Crystal record: FrPdH (Cmcm)

The starting structure is a guess, made by putting other elements into another crystal's structure, with its cell estimated from like compounds, by learned potentials and a fit to DFT's volumes.

r2SCAN: meta-GGA DFT (our DFT code), gave the structure
HSE06: hybrid DFT (our DFT code), relaxed for itself
PBEsol: plane-wave DFT (our DFT code), relaxed for itself
PET-MAD-S 1.6: machine-learned potential, relaxed for itself

Computing times, on virtual CPUs of a shared Intel Xeon server
Method | k-points | One run
r2SCAN (our DFT code) | 7×7×7 | 2.3 min on 1 CPU
r2SCAN (VASP) | 7×7×7 | not given
PBEsol (our DFT code) | 7×7×7 | 1.7 min on 1 CPU
r2SCAN+rVV10 (our DFT code) | 7×7×7 | 2.2 min on 2 CPUs
B1WC (VASP) | 3×3×3 | not given
HSE06 (our DFT code) | 7×7×7 | 1.9 min on 8 CPUs
PET-MAD-S 1.6 | n/a | under 1 s on 1 CPU
One run is the wall time to compute the 6-atom cell from scratch, at fixed geometry with those k-points, plus any analysis of its bands, orbitals and charges, which differs between methods. Semilocal runs correct the energies, forces and stresses of B1WC (VASP) for a coarse k-mesh, and a single run's time leaves them out.

{"space_group": "Cmcm (No. 63)", "abc_angstrom": [6.252, 9.61, 5.52], "angles": [90, 90, 90], "sites": [["H", "4c", 0, 0.1088, 0.25], ["Pd", "4a", 0, 0, 0], ["Fr", "4c", 0, 0.6726, 0.25]]}

Property | r2SCAN | HSE06 | PBEsol | PET-MAD-S 1.6
Band gap (eV) | 1.16 | 1.81 | 0.91 | n/a
Formation energy (eV/atom) | −0.266 | −0.336 | −0.204 | n/a
Volume per atom (Å³) | 27.63 | 28.41 | 26.10 | 27.97
Bulk modulus (GPa) | n/a | 16 | 20 | 18
Harmonic-mean electron mass (m_e) | 0.556 | 0.538 | 0.467 | n/a
Harmonic-mean hole mass (m_e) | n/a | 1.53 | n/a | n/a
Shear modulus (GPa) | n/a | 5 | 6 | 5
Debye temperature from elasticity (K) | n/a | 98 | 104 | 100
Highest TO phonon at Γ (cm⁻¹) | 1484 | 1557 | 1515 | 1500

In r2SCAN the gap is direct; the valence edge is mainly Pd d.

At 0 K, r2SCAN finds no imaginary vibration at the zone centre.